Relaxed surfaces of BaPtSn3 (I4mm)

Miller indices refer to the conventional cell with roughly a = 4.9 Å, c = 11.2 Å. A slab's termination, or an adsorbate's site, needn't be the most stable one. Unless it was free, the lattice is the bulk crystal's, which may come from another functional.

A (001) slab (4 Ba, 4 Pt and 12 Sn atoms), relaxed in RPBE with the first 6 atoms held:
20
Lattice="7.1007 0 0 0 7.1007 0 0 0 27.1696" pbc="T T F"
Pt 0 0 11.857
Pt 3.55 3.55 11.857
Ba 3.55 0 13.585
Ba 0 3.55 13.585
Sn 0 0 14.548
Sn 3.55 3.55 14.548
Ba 0 0 8.161
Sn 3.55 0 8.835
Sn 0 3.55 8.835
Sn 1.8 1.8 10.69
Sn 5.301 1.8 10.69
Sn 1.8 5.301 10.69
Sn 5.301 5.301 10.69
Sn 1.727 1.727 16.46
Sn 5.374 1.727 16.46
Sn 1.727 5.374 16.46
Sn 5.374 5.374 16.46
Pt 3.55 0 17.383
Pt 0 3.55 17.383
Ba 3.55 3.55 18.837

A (001) slab with H added as an adsorbate (4 Ba, 1 H, 4 Pt and 12 Sn atoms), relaxed in RPBE with the first 13 atoms held:
21
Lattice="7.1007 0 0 0 7.1007 0 0 0 27.1696" pbc="T T F"
Ba 0 0 6.911
Sn 3.55 0 7.585
Sn 0 3.55 7.585
Sn 1.8 1.8 9.44
Sn 5.301 1.8 9.44
Sn 1.8 5.301 9.44
Sn 5.301 5.301 9.44
Pt 0 0 10.607
Pt 3.55 3.55 10.607
Ba 3.55 0 12.335
Ba 0 3.55 12.335
Sn 0 0 13.298
Sn 3.55 3.55 13.298
Sn 5.389 1.755 15.157
Sn 5.389 5.345 15.157
Sn 1.695 1.819 15.255
Sn 1.695 5.282 15.255
Pt 3.537 0 16.021
Pt 7.019 3.55 16.402
Ba 3.773 3.55 17.692
H 6.598 3.55 18.028

A (001) slab with H added as an adsorbate (4 Ba, 1 H, 4 Pt and 12 Sn atoms), relaxed in RPBE with the first 13 atoms held:
21
Lattice="7.1007 0 0 0 7.1007 0 0 0 27.1696" pbc="T T F"
Ba 3.55 3.55 7.082
Pt 3.55 0 8.536
Pt 0 3.55 8.536
Sn 1.727 1.727 9.459
Sn 5.374 1.727 9.459
Sn 1.727 5.374 9.459
Sn 5.374 5.374 9.459
Sn 0 0 11.372
Sn 3.55 3.55 11.372
Ba 3.55 0 12.335
Ba 0 3.55 12.335
Pt 0 0 14.063
Pt 3.55 3.55 14.063
Sn 1.756 1.756 15.208
Sn 5.344 1.756 15.208
Sn 1.756 5.344 15.208
Sn 5.344 5.344 15.208
H 3.55 3.55 15.668
Sn 3.55 0 17.078
Sn 0 3.55 17.078
Ba 0 0 17.791
